Relaxed structures: P42/mnm SnO2(100) on I4/mmm Sr2TiO4(001)

5 cells of SnO2(100) on 5 of Sr2TiO4(001), with [011] along [1-10]; the film is strained by +3.5% and −4.5% in the plane and +1.0% along its normal. The learned potential PET-MAD placed the film on the substrate, for up to three pairs of terminations. DFT then relaxed up to 6 Å on each side of the interface, with the rest of the substrate held and the rest of the film rigid, and the same atoms of each slab alone.

The interface (140 O, 40 Sn, 30 Sr and 15 Ti atoms), relaxed in r2SCAN+rVV10:
225
Lattice="3.8813 3.8813 0 -11.6439 7.7626 0 0 0 51.2" pbc="T T F"
O -3.888 3.88 6.689
O -0.007 3.88 6.689
O 3.875 3.88 6.689
O -7.769 7.762 6.689
O -3.888 7.762 6.689
Sr -1.936 1.946 6.856
Sr 1.946 1.946 6.856
Sr -5.817 5.828 6.856
Sr -1.936 5.828 6.856
Sr -5.817 9.709 6.856
Ti 0.002 0.004 8.629
O -0.003 1.942 8.641
Ti -3.879 3.885 8.629
O -1.944 3.882 8.643
Ti 0.002 3.885 8.629
O 1.937 3.883 8.643
O -7.766 5.823 8.641
O -3.884 5.823 8.641
O -0.003 5.823 8.641
O -9.707 7.764 8.643
Ti -7.76 7.767 8.629
O -5.825 7.764 8.643
Ti -3.879 7.767 8.629
O -1.944 7.764 8.643
O -7.766 9.704 8.641
Sr -1.939 1.944 10.488
Sr 1.942 1.944 10.488
Sr -5.82 5.825 10.488
Sr -1.939 5.825 10.488
Sr -5.82 9.706 10.488
O -3.886 3.882 10.642
O -0.005 3.882 10.642
O 3.876 3.882 10.642
O -7.768 7.763 10.642
O -3.886 7.763 10.642
O -1.941 1.941 12.955
O 1.941 1.941 12.955
O -5.822 5.822 12.955
O -1.941 5.822 12.955
O -5.822 9.703 12.955
Sr 0 0 13.114
Sr -3.881 3.881 13.114
Sr 0 3.881 13.114
Sr -7.763 7.763 13.114
Sr -3.881 7.763 13.114
Ti -1.941 1.941 14.945
O 0 1.941 14.945
Ti 1.941 1.941 14.945
O -5.822 3.881 14.945
O -1.941 3.881 14.945
O 1.941 3.881 14.945
O -7.763 5.822 14.945
Ti -5.822 5.822 14.945
O -3.881 5.822 14.945
Ti -1.941 5.822 14.945
O 0 5.822 14.945
O -9.703 7.763 14.945
O -5.822 7.763 14.945
O -7.763 9.703 14.945
Ti -5.822 9.703 14.945
Sr 0 0 16.776
Sr -3.881 3.881 16.776
Sr 0 3.881 16.776
Sr -7.763 7.763 16.776
Sr -3.881 7.763 16.776
O -1.941 1.941 16.934
O 1.941 1.941 16.934
O -5.822 5.822 16.934
O -1.941 5.822 16.934
O -5.822 9.703 16.934
O 0.139 3.784 19.213
O -3.882 3.963 19.186
O -11.581 7.774 19.22
O -3.939 7.832 19.255
O -7.829 7.873 19.329
Sr -1.971 2.03 19.38
Sr -5.863 5.883 19.445
Sr -2.01 5.895 19.384
Sr -9.654 9.711 19.427
Sr -5.752 9.66 19.455
Ti 0.028 0.049 21.031
O -0.023 5.855 21.04
O -5.836 3.93 21.206
Ti -3.892 3.903 21.199
O -1.922 3.909 21.15
Ti 0.022 3.945 21.212
O -3.89 5.849 21.239
O 0.042 1.95 21.331
O 2.032 3.973 21.32
O -7.781 5.884 21.343
O -5.843 7.809 21.329
Ti -3.889 7.778 21.328
O -9.761 7.823 21.439
Ti -7.778 7.819 21.445
O -7.756 9.838 21.419
Sr -1.883 5.787 23.026
Sr -1.924 2.098 23.095
O -3.869 3.771 23.087
O 0.025 4.072 23.059
Sr -5.755 5.708 23.181
O -3.839 7.742 23.204
Sr -5.716 9.641 23.215
Sr 1.793 2.153 23.28
O -7.803 7.915 23.295
O -0.077 1.102 24.377
O -1.356 4.776 25.366
O 1.706 3.578 25.503
O -4.395 5.492 25.458
O -7.372 6.07 25.488
O -6.544 10.489 25.46
Sn -0.271 0.226 26.108
Sn 0.396 4.779 26.404
Sn -8.818 7.162 26.452
Sn -2.711 5.679 26.554
Sn -5.765 6.448 26.596
O -1.755 1.729 27.137
O -10.167 8.622 27.164
O -0.925 6.338 27.312
O -3.993 7.151 27.348
O -7.078 7.924 27.263
O -8.257 10.591 27.859
O 0.218 3.544 27.966
O -2.863 4.323 28.003
O -5.12 9.786 28.026
O -5.94 5.11 28.062
Sn 1.637 2.205 28.735
Sn -1.504 2.906 28.816
Sn -6.939 9.268 28.802
Sn -4.599 3.726 28.885
Sn -3.832 8.42 28.92
O -0.106 1.625 29.679
O -3.24 2.415 29.738
O -5.608 7.859 29.719
O -8.669 8.644 29.689
O -2.474 7.08 29.753
O 1.816 3.599 30.292
O -1.3 4.356 30.317
O -4.405 5.138 30.349
O -6.728 10.588 30.337
O -7.515 5.909 30.383
Sn -0.33 0.254 31.224
Sn 0.447 4.911 31.224
Sn -2.659 5.687 31.224
Sn -5.764 6.463 31.224
Sn -8.869 7.24 31.224
O -1.696 1.561 32.138
O -0.92 6.219 32.138
O -4.025 6.995 32.138
O -7.13 7.771 32.138
O -10.235 8.547 32.138
O 0.245 3.502 32.71
O -2.86 4.278 32.71
O -5.965 5.054 32.71
O -5.189 9.712 32.71
O -8.294 10.488 32.71
Sn 1.611 2.194 33.623
Sn -1.494 2.97 33.623
Sn -4.599 3.747 33.623
Sn -3.823 8.404 33.623
Sn -6.928 9.18 33.623
O -0.128 1.662 34.536
O -3.233 2.439 34.536
O -2.457 7.096 34.536
O -5.562 7.872 34.536
O -8.667 8.649 34.536
O 1.812 3.602 35.109
O -1.293 4.379 35.109
O -4.398 5.155 35.109
O -7.503 5.931 35.109
O -6.727 10.589 35.109
Sn -0.33 0.254 36.022
Sn 0.447 4.911 36.022
Sn -2.659 5.687 36.022
Sn -5.764 6.463 36.022
Sn -8.869 7.24 36.022
O -1.696 1.561 36.935
O -0.92 6.219 36.935
O -4.025 6.995 36.935
O -7.13 7.771 36.935
O -10.235 8.547 36.935
O 0.245 3.502 37.507
O -2.86 4.278 37.507
O -5.965 5.054 37.507
O -5.189 9.712 37.507
O -8.294 10.488 37.507
Sn 1.611 2.194 38.42
Sn -1.494 2.97 38.42
Sn -4.599 3.747 38.42
Sn -3.823 8.404 38.42
Sn -6.928 9.18 38.42
O -0.134 1.652 39.312
O -3.239 2.428 39.312
O -2.463 7.085 39.312
O -5.568 7.862 39.312
O -8.673 8.638 39.312
O 1.804 3.587 39.928
O -1.301 4.364 39.928
O -4.406 5.14 39.928
O -7.511 5.916 39.928
O -6.735 10.574 39.928
Sn -0.326 0.26 40.813
Sn 0.45 4.918 40.813
Sn -2.655 5.694 40.813
Sn -5.76 6.47 40.813
Sn -8.865 7.246 40.813
O -1.671 1.624 41.672
O -0.895 6.281 41.672
O -4 7.058 41.672
O -7.105 7.834 41.672
O -10.21 8.61 41.672
O 0.266 3.645 42.399
O -2.839 4.421 42.399
O -5.944 5.197 42.399
O -5.168 9.855 42.399
O -8.273 10.631 42.399
Sn 1.607 2.141 43.229
Sn -1.498 2.917 43.229
Sn -4.603 3.693 43.229
Sn -3.827 8.351 43.229
Sn -6.932 9.127 43.229
O -0.081 1.928 44.253
O -3.186 2.704 44.253
O -2.409 7.362 44.253
O -5.514 8.138 44.253
O -8.619 8.914 44.253

The strained slab of P42/mnm SnO2(100) alone (80 O and 40 Sn atoms), relaxed in r2SCAN+rVV10:
120
Lattice="3.8813 3.8813 0 -11.6439 7.7626 0 0 0 32" pbc="T T F"
O 1.852 3.981 6.58
O -1.253 4.757 6.58
O -4.358 5.533 6.58
O -7.463 6.309 6.581
O -10.568 7.085 6.581
Sn -0.342 0.322 7.599
Sn 0.435 4.98 7.599
Sn -2.671 5.756 7.599
Sn -5.776 6.533 7.599
Sn -8.881 7.309 7.599
O -1.693 1.835 8.43
O -0.917 6.493 8.43
O -4.022 7.269 8.43
O -7.127 8.045 8.43
O -10.232 8.822 8.43
O 0.251 3.695 9.153
O -2.854 4.471 9.153
O -5.959 5.247 9.153
O -5.183 9.905 9.153
O -8.287 10.681 9.153
Sn 1.596 2.33 10.013
Sn -1.509 3.106 10.013
Sn -4.614 3.883 10.013
Sn -3.838 8.54 10.013
Sn -6.943 9.316 10.013
O -0.153 1.779 10.901
O -3.258 2.555 10.901
O -2.482 7.213 10.901
O -5.587 7.989 10.901
O -8.692 8.765 10.901
O 1.792 3.721 11.511
O -1.313 4.497 11.511
O -4.418 5.273 11.511
O -7.523 6.05 11.511
O -6.747 10.707 11.511
Sn -0.345 0.384 12.402
Sn 0.431 5.042 12.402
Sn -2.674 5.818 12.402
Sn -5.779 6.594 12.402
Sn -8.884 7.37 12.402
O -1.712 1.692 13.315
O -0.935 6.349 13.315
O -4.04 7.125 13.315
O -7.146 7.902 13.315
O -10.251 8.678 13.315
O 0.229 3.632 13.888
O -2.876 4.409 13.888
O -5.981 5.185 13.888
O -5.204 9.842 13.888
O -8.309 10.619 13.888
Sn 1.596 2.325 14.801
Sn -1.509 3.101 14.801
Sn -4.614 3.877 14.801
Sn -3.838 8.535 14.801
Sn -6.943 9.311 14.801
O -0.143 1.793 15.714
O -3.248 2.569 15.714
O -2.472 7.227 15.714
O -5.577 8.003 15.714
O -8.682 8.779 15.714
O 1.797 3.733 16.287
O -1.308 4.509 16.287
O -4.413 5.285 16.287
O -7.518 6.062 16.287
O -6.742 10.719 16.287
Sn -0.345 0.384 17.199
Sn 0.431 5.042 17.199
Sn -2.674 5.818 17.199
Sn -5.779 6.594 17.199
Sn -8.884 7.37 17.199
O -1.712 1.692 18.113
O -0.935 6.349 18.113
O -4.04 7.125 18.113
O -7.146 7.902 18.113
O -10.251 8.678 18.113
O 0.229 3.632 18.685
O -2.876 4.409 18.685
O -5.981 5.185 18.685
O -5.204 9.842 18.685
O -8.309 10.619 18.685
Sn 1.596 2.325 19.598
Sn -1.509 3.101 19.598
Sn -4.614 3.877 19.598
Sn -3.838 8.535 19.598
Sn -6.943 9.311 19.598
O -0.149 1.782 20.49
O -3.254 2.558 20.49
O -2.478 7.216 20.49
O -5.583 7.992 20.49
O -8.688 8.768 20.49
O 1.789 3.718 21.106
O -1.316 4.494 21.106
O -4.421 5.271 21.106
O -7.527 6.047 21.106
O -6.75 10.704 21.106
Sn -0.342 0.391 21.991
Sn 0.435 5.048 21.991
Sn -2.671 5.824 21.991
Sn -5.776 6.601 21.991
Sn -8.881 7.377 21.991
O -1.687 1.754 22.85
O -0.911 6.412 22.85
O -4.016 7.188 22.85
O -7.121 7.964 22.85
O -10.226 8.741 22.85
O 0.251 3.776 23.576
O -2.854 4.552 23.576
O -5.959 5.328 23.576
O -9.064 6.104 23.576
O -8.288 10.762 23.576
Sn 1.591 2.272 24.406
Sn -1.514 3.048 24.406
Sn -4.619 3.824 24.406
Sn -3.842 8.482 24.406
Sn -6.947 9.258 24.406
O -0.096 2.058 25.431
O -3.201 2.835 25.431
O -2.425 7.492 25.431
O -5.53 8.269 25.431
O -8.635 9.045 25.431
